Relaxed structures: Cmcm Zr3AlN(001) on Cmcm BaPdS2(010)

4 cells of Zr3AlN(001) on 2 of BaPdS2(010), with [100] along [100]; the film is strained by +0.8% and −2.8% in the plane and +0.6% along its normal. The learned potential PET-MAD placed the film on the substrate, for up to three pairs of terminations. DFT then relaxed up to 6 Å on each side of the interface, with the rest of the substrate held and the rest of the film rigid, and the same atoms of each slab alone.

The interface (12 Al, 20 Ba, 12 N, 20 Pd, 40 S and 36 Zr atoms), relaxed in r2SCAN+rVV10:
140
Lattice="0 6.7771 0 -11.2096 0 0 0 0 51.84" pbc="T T F"
Ba -9.815 3.394 6.796
Ba -4.21 3.394 6.796
S -7.008 1.616 7.129
S -1.403 1.616 7.129
S -7.008 5.174 7.132
S -1.403 5.174 7.132
Pd -8.404 0.006 8.183
Pd -5.609 0.007 8.179
Pd -2.799 0.006 8.183
Pd -0.004 0.007 8.179
S -9.808 1.62 9.25
S -4.203 1.62 9.25
S -9.81 5.168 9.25
S -4.205 5.168 9.25
Ba -7.004 3.389 9.827
Ba -1.399 3.389 9.827
Ba -9.808 0 11.954
Ba -4.204 0 11.954
S -7.006 1.78 12.53
S -1.401 1.78 12.53
S -7.006 4.997 12.53
S -1.401 4.997 12.53
Pd -8.407 3.389 13.558
Pd -5.605 3.389 13.558
Pd -2.802 3.389 13.558
Pd 0 3.389 13.558
S -9.808 1.78 14.587
S -4.204 1.78 14.587
S -9.808 4.997 14.587
S -4.204 4.997 14.587
Ba -7.006 0 15.163
Ba -1.401 0 15.163
Ba -9.808 3.389 17.287
Ba -4.204 3.389 17.287
S -7.006 1.609 17.863
S -1.401 1.609 17.863
S -7.006 5.168 17.863
S -1.401 5.168 17.863
Pd -8.407 0 18.892
Pd -5.605 0 18.892
Pd -2.802 0 18.892
Pd 0 0 18.892
S -9.808 1.609 19.92
S -4.204 1.609 19.92
S -9.808 5.168 19.92
S -4.204 5.168 19.92
Ba -7.006 3.389 20.496
Ba -1.401 3.389 20.496
Ba -9.808 0 22.62
Ba -4.204 0 22.62
S -7.006 1.78 23.197
S -1.401 1.78 23.197
S -7.006 4.997 23.197
S -1.401 4.997 23.197
Pd -8.407 3.389 24.225
Pd -5.605 3.389 24.225
Pd -2.802 3.389 24.225
Pd 0 3.389 24.225
S -9.808 1.78 25.253
S -4.204 1.78 25.253
S -9.808 4.997 25.253
S -4.204 4.997 25.253
Ba -7.006 0 25.83
Ba -1.401 0 25.83
Ba -9.856 3.341 27.839
Ba -4.37 3.471 27.785
S -1.571 4.339 28.002
S -7.359 5.067 28.429
S -0.547 1.115 28.844
S -6.265 1.255 28.866
Pd -1.997 2.576 29.953
Pd -7.767 6.734 30.097
Pd -4.564 0.827 30.392
Ba -0.773 5.482 30.577
Pd -10.448 1.738 30.694
Ba -6.406 3.602 30.806
S -3.116 3.582 31.831
S -8.501 1.721 31.892
S -8.709 5.291 31.861
S -3.021 0.207 31.975
Zr -10.065 3.504 33.235
Zr -10.061 0.176 33.319
Zr -4.482 1.856 33.293
Zr -4.451 5.304 33.319
N -0.286 5.233 33.628
N -0.275 1.864 33.737
N -5.907 3.568 33.654
N -5.871 0.172 33.761
Zr -1.69 3.542 34.018
Zr -1.672 0.179 34.122
Zr -7.292 1.864 34.15
Zr -7.298 5.265 34.096
Al -8.718 0.151 35.919
Al -3.098 1.89 35.901
Al -8.716 3.577 35.898
Al -3.086 5.224 35.897
Zr -5.347 0.164 35.986
Zr -10.964 1.87 35.976
Zr -5.375 3.571 35.963
Zr -10.986 5.24 35.951
Zr -1.747 0.171 37.797
Zr -7.353 1.865 37.797
Zr -1.743 3.558 37.807
Zr -7.352 5.253 37.803
N -5.914 0.17 38.193
N -0.31 1.864 38.193
N -5.914 3.558 38.193
N -0.31 5.253 38.193
Zr -10.088 0.171 38.577
Zr -4.483 1.865 38.577
Zr -10.088 3.56 38.577
Zr -4.483 5.254 38.577
Al -3.109 0.172 40.433
Al -8.714 1.866 40.433
Al -3.109 3.56 40.433
Al -8.714 5.255 40.433
Zr -6.43 0.173 40.45
Zr -0.826 1.868 40.45
Zr -6.43 3.562 40.45
Zr -0.826 5.256 40.45
Zr -10.077 0.172 42.312
Zr -4.473 1.867 42.312
Zr -10.077 3.561 42.312
Zr -4.473 5.255 42.312
N -5.904 0.173 42.67
N -0.299 1.868 42.67
N -5.904 3.562 42.67
N -0.299 5.256 42.67
Zr -1.758 0.174 43.077
Zr -7.363 1.868 43.077
Zr -1.758 3.562 43.077
Zr -7.363 5.257 43.077
Zr -5.429 0.174 44.812
Zr -11.034 1.868 44.812
Zr -5.429 3.562 44.812
Zr -11.034 5.256 44.812
Al -8.675 0.171 45.051
Al -3.07 1.865 45.051
Al -8.675 3.559 45.051
Al -3.07 5.253 45.051

The strained slab of Cmcm Zr3AlN(001) alone (12 Al, 12 N and 36 Zr atoms), relaxed in r2SCAN+rVV10:
60
Lattice="0 6.7771 0 -11.2096 0 0 0 0 25.6" pbc="T T F"
Zr -10.035 0.171 6.947
Zr -4.43 1.865 6.947
Zr -10.035 3.559 6.947
Zr -4.43 5.253 6.947
N -5.812 0.172 7.203
N -0.208 1.866 7.203
N -5.813 3.561 7.203
N -0.208 5.255 7.203
Zr -1.673 0.173 7.67
Zr -7.278 1.867 7.669
Zr -1.673 3.562 7.669
Zr -7.278 5.256 7.67
Al -8.691 0.172 9.501
Zr -5.385 0.172 9.534
Zr -10.99 1.866 9.534
Al -3.086 1.866 9.501
Al -8.691 3.56 9.501
Zr -5.385 3.56 9.534
Zr -10.99 5.254 9.534
Al -3.086 5.255 9.501
Zr -1.743 0.172 11.397
Zr -7.348 1.866 11.398
Zr -1.743 3.561 11.398
Zr -7.348 5.255 11.397
N -5.91 0.171 11.775
N -0.306 1.865 11.775
N -5.91 3.56 11.775
N -0.306 5.254 11.775
Zr -10.084 0.172 12.159
Zr -4.479 1.867 12.159
Zr -10.084 3.561 12.159
Zr -4.479 5.255 12.159
Zr -6.426 0.175 14.032
Al -3.105 0.173 14.015
Al -8.71 1.867 14.015
Zr -0.822 1.869 14.032
Zr -6.426 3.563 14.032
Al -3.105 3.562 14.015
Al -8.71 5.256 14.015
Zr -0.822 5.258 14.032
Zr -10.073 0.174 15.894
Zr -4.468 1.868 15.894
Zr -10.073 3.562 15.894
Zr -4.468 5.257 15.894
N -5.9 0.175 16.252
N -0.295 1.869 16.252
N -5.9 3.563 16.252
N -0.295 5.258 16.252
Zr -1.754 0.175 16.659
Zr -7.359 1.869 16.659
Zr -1.754 3.564 16.659
Zr -7.359 5.258 16.659
Zr -5.425 0.175 18.394
Zr -11.03 1.869 18.394
Zr -5.425 3.564 18.394
Zr -11.03 5.258 18.394
Al -8.671 0.172 18.633
Al -3.066 1.866 18.633
Al -8.671 3.561 18.633
Al -3.066 5.255 18.633

The interface (12 Al, 20 Ba, 12 N, 20 Pd, 40 S and 36 Zr atoms), relaxed in r2SCAN+rVV10:
140
Lattice="0 6.7771 0 -11.2096 0 0 0 0 51.2" pbc="T T F"
Ba -9.815 3.394 6.558
Ba -4.21 3.394 6.558
S -7.008 1.616 6.891
S -1.403 1.616 6.891
S -7.008 5.174 6.894
S -1.403 5.174 6.894
Pd -8.404 0.006 7.945
Pd -5.609 0.007 7.942
Pd -2.799 0.006 7.945
Pd -0.004 0.007 7.942
S -9.808 1.62 9.013
S -4.203 1.62 9.013
S -9.81 5.168 9.013
S -4.205 5.168 9.013
Ba -7.004 3.389 9.589
Ba -1.399 3.389 9.589
Ba -9.808 0 11.716
Ba -4.204 0 11.716
S -7.006 1.78 12.293
S -1.401 1.78 12.293
S -7.006 4.997 12.293
S -1.401 4.997 12.293
Pd -8.407 3.389 13.321
Pd -5.605 3.389 13.321
Pd -2.802 3.389 13.321
Pd 0 3.389 13.321
S -9.808 1.78 14.349
S -4.204 1.78 14.349
S -9.808 4.997 14.349
S -4.204 4.997 14.349
Ba -7.006 0 14.926
Ba -1.401 0 14.926
Ba -9.808 3.389 17.049
Ba -4.204 3.389 17.049
S -7.006 1.609 17.626
S -1.401 1.609 17.626
S -7.006 5.168 17.626
S -1.401 5.168 17.626
Pd -8.407 0 18.654
Pd -5.605 0 18.654
Pd -2.802 0 18.654
Pd 0 0 18.654
S -9.808 1.609 19.682
S -4.204 1.609 19.682
S -9.808 5.168 19.682
S -4.204 5.168 19.682
Ba -7.006 3.389 20.259
Ba -1.401 3.389 20.259
Ba -9.808 0 22.383
Ba -4.204 0 22.383
S -7.006 1.78 22.959
S -1.401 1.78 22.959
S -7.006 4.997 22.959
S -1.401 4.997 22.959
Pd -8.407 3.389 23.988
Pd -5.605 3.389 23.988
Pd -2.802 3.389 23.988
Pd 0 3.389 23.988
S -9.808 1.78 25.016
S -4.204 1.78 25.016
S -9.808 4.997 25.016
S -4.204 4.997 25.016
Ba -7.006 0 25.592
Ba -1.401 0 25.592
Ba -9.784 3.392 27.676
Ba -4.21 3.386 27.678
S -7.013 5.139 28.199
S -1.484 5.111 28.213
S -1.616 1.446 28.293
S -6.914 1.494 28.269
Pd -8.429 6.725 29.394
Pd -0.054 6.706 29.392
Pd -5.674 6.642 29.6
Pd -2.835 6.599 29.595
S -9.863 1.575 30.511
Ba -1.257 3.29 30.524
Ba -6.993 3.37 30.511
S -9.849 5.121 30.613
S -4.223 4.902 30.842
S -4.219 1.376 30.969
Zr -4.299 6.437 32.923
Zr -9.815 1.301 33.051
Zr -4.077 3.052 33.078
Zr -9.733 4.794 33.129
Al -7.387 6.525 33.101
Al -1.794 1.136 33.21
Al -1.816 4.987 33.282
Al -7.541 2.921 33.423
Zr -0.481 3.044 34.932
Zr -6.077 4.737 34.972
Zr -6.032 1.336 35.054
Zr -0.394 6.435 35.131
N -4.6 6.42 35.342
N -10.214 1.365 35.425
N -4.6 3.042 35.36
N -10.208 4.722 35.432
Zr -3.187 1.329 35.723
Zr -3.213 4.743 35.744
Zr -8.842 3.039 35.849
Zr -8.769 6.441 35.761
Zr -5.095 3.039 37.643
Al -1.806 3.037 37.618
Al -7.375 4.739 37.648
Zr -10.732 1.343 37.682
Al -7.382 1.341 37.663
Zr -10.73 4.74 37.679
Zr -5.096 6.425 37.654
Al -1.819 6.427 37.656
Zr -3.159 1.345 39.527
Zr -8.763 3.039 39.527
Zr -3.159 4.734 39.527
Zr -8.763 6.428 39.527
N -10.193 1.345 39.907
N -4.588 3.039 39.907
N -10.193 4.733 39.907
N -4.588 6.428 39.907
Zr -6.022 1.343 40.295
Zr -0.418 3.037 40.295
Zr -6.022 4.731 40.295
Zr -0.418 6.426 40.295
Zr -9.653 1.345 42.135
Zr -4.048 3.039 42.135
Zr -9.653 4.733 42.135
Zr -4.048 6.427 42.135
Al -1.757 1.343 42.188
Al -7.362 3.037 42.188
Al -1.757 4.732 42.188
Al -7.362 6.426 42.188
Zr -5.955 1.349 44.016
Zr -0.35 3.043 44.016
Zr -5.955 4.737 44.016
Zr -0.35 6.432 44.016
N -10.083 1.343 44.468
N -4.478 3.037 44.468
N -10.083 4.731 44.468
N -4.478 6.426 44.468
Zr -3.131 1.339 44.713
Zr -8.735 3.033 44.713
Zr -3.131 4.728 44.713
Zr -8.735 6.422 44.713

The strained slab of Cmcm Zr3AlN(001) alone (12 Al, 12 N and 36 Zr atoms), relaxed in r2SCAN+rVV10:
60
Lattice="0 6.7771 0 -11.2096 0 0 0 0 25.6" pbc="T T F"
Al -1.824 1.311 6.963
Al -7.429 3.01 6.963
Al -1.824 4.708 6.963
Al -7.429 6.397 6.963
Zr -9.779 1.315 7.179
Zr -4.173 3.01 7.179
Zr -9.78 4.704 7.179
Zr -4.176 6.398 7.179
Zr -6.103 1.315 8.941
Zr -0.499 3.009 8.939
Zr -6.103 4.704 8.941
Zr -0.498 6.398 8.942
N -10.235 1.315 9.336
N -4.631 3.009 9.337
N -10.235 4.704 9.336
N -4.631 6.398 9.337
Zr -3.202 1.315 9.694
Zr -8.807 3.01 9.694
Zr -3.202 4.704 9.694
Zr -8.807 6.398 9.694
Zr -10.744 1.315 11.569
Al -7.423 1.315 11.572
Zr -5.139 3.009 11.569
Al -1.818 3.009 11.572
Zr -10.744 4.703 11.569
Al -7.423 4.703 11.572
Zr -5.139 6.397 11.569
Al -1.818 6.398 11.572
Zr -3.206 1.315 13.442
Zr -8.811 3.01 13.442
Zr -3.206 4.704 13.442
Zr -8.811 6.398 13.442
N -10.24 1.315 13.822
N -4.635 3.009 13.822
N -10.24 4.704 13.822
N -4.635 6.398 13.822
Zr -6.07 1.313 14.21
Zr -0.465 3.007 14.21
Zr -6.07 4.702 14.21
Zr -0.465 6.396 14.21
Zr -9.7 1.315 16.05
Al -1.805 1.313 16.103
Al -7.409 3.008 16.103
Zr -4.095 3.009 16.05
Zr -9.7 4.703 16.05
Al -1.805 4.702 16.103
Al -7.409 6.396 16.103
Zr -4.095 6.397 16.05
Zr -6.002 1.319 17.931
Zr -0.398 3.013 17.931
Zr -6.002 4.707 17.931
Zr -0.398 6.402 17.931
N -10.13 1.313 18.383
N -4.525 3.007 18.383
N -10.13 4.702 18.383
N -4.525 6.396 18.383
Zr -3.178 1.309 18.628
Zr -8.783 3.004 18.628
Zr -3.178 4.698 18.628
Zr -8.783 6.392 18.628
